Relaxed structures: Fm-3m Au(100) on I4/mmm Mn2Au(001)

5 cells of Au(100) on 4 of Mn2Au(001), with [031] along [010]; the film is strained by +1.7% and +1.7% in the plane and −3.1% along its normal. The learned potential PET-MAD placed the film on the substrate, for up to three pairs of terminations. DFT then relaxed up to 6 Å on each side of the interface, with the rest of the substrate held and the rest of the film rigid, and the same atoms of each slab alone.

The interface (Au42Mn24), relaxed in r2SCAN+rVV10:
66
Lattice="6.6124 0 0 0 6.6124 0 0 0 38.4" pbc="T T F"
Au 1.653 1.653 7.579
Au 4.959 1.653 7.579
Au 1.653 4.959 7.579
Au 4.959 4.959 7.579
Mn 0 0 9.005
Mn 3.306 0 9.005
Mn 0 3.306 9.005
Mn 3.306 3.306 9.005
Mn 1.653 1.653 10.38
Mn 4.959 1.653 10.38
Mn 1.653 4.959 10.38
Mn 4.959 4.959 10.38
Au 0 0 11.806
Au 3.306 0 11.806
Au 0 3.306 11.806
Au 3.306 3.306 11.806
Mn 1.653 1.653 13.232
Mn 4.959 1.653 13.232
Mn 1.653 4.959 13.232
Mn 4.959 4.959 13.232
Mn 0.002 0.002 14.605
Mn 3.305 0.002 14.605
Mn 0.002 3.304 14.605
Mn 3.305 3.305 14.605
Au 1.654 1.654 16.042
Au 4.96 1.653 16.032
Au 1.654 4.96 16.032
Au 4.96 4.96 16.019
Mn 6.61 0 17.449
Mn 0 3.311 17.449
Mn 3.311 3.308 17.449
Mn 3.308 6.609 17.449
Mn 4.962 4.96 18.802
Mn 1.655 1.654 18.879
Mn 4.96 1.653 18.856
Mn 1.654 4.96 18.855
Au 3.365 3.381 20.206
Au 6.542 3.362 20.205
Au 6.558 6.541 20.205
Au 3.381 6.555 20.205
Au 1.657 1.65 21.552
Au 4.966 4.97 22.007
Au 3.892 0.815 22.839
Au 6.063 2.526 22.849
Au 0.822 6.03 22.836
Au 2.532 3.858 22.853
Au 1.67 1.648 24.69
Au 5.703 0.321 24.837
Au 3.01 5.683 24.839
Au 4.261 2.982 24.854
Au 0.348 4.241 24.852
Au 3.659 0.991 26.797
Au 6.304 2.313 26.797
Au 2.337 3.636 26.797
Au 4.982 4.958 26.797
Au 1.014 6.281 26.797
Au 5.643 0.328 28.803
Au 1.675 1.65 28.803
Au 4.32 2.972 28.803
Au 0.353 4.295 28.803
Au 2.998 5.617 28.803
Au 3.66 0.99 30.774
Au 6.305 2.312 30.774
Au 2.338 3.634 30.774
Au 4.983 4.957 30.774
Au 1.016 6.279 30.774

The strained slab of Fm-3m Au(100) alone (Au30), relaxed in r2SCAN+rVV10:
30
Lattice="6.6124 0 0 0 6.6124 0 0 0 23.04" pbc="T T F"
Au 5.647 0.332 6.581
Au 1.68 1.651 6.58
Au 4.324 2.974 6.581
Au 0.357 4.298 6.581
Au 3 5.622 6.581
Au 3.662 0.991 8.538
Au 6.308 2.314 8.537
Au 2.34 3.636 8.536
Au 4.984 4.959 8.535
Au 1.016 6.281 8.538
Au 5.645 0.33 10.532
Au 1.677 1.652 10.532
Au 4.323 2.975 10.532
Au 0.355 4.297 10.532
Au 3 5.619 10.532
Au 3.661 0.991 12.519
Au 6.306 2.313 12.519
Au 2.339 3.635 12.519
Au 4.984 4.958 12.519
Au 1.016 6.28 12.519
Au 5.645 0.327 14.526
Au 1.677 1.65 14.526
Au 4.322 2.972 14.526
Au 0.355 4.295 14.526
Au 3 5.617 14.526
Au 3.662 0.989 16.496
Au 6.307 2.312 16.496
Au 2.34 3.634 16.496
Au 4.985 4.957 16.496
Au 1.018 6.279 16.496
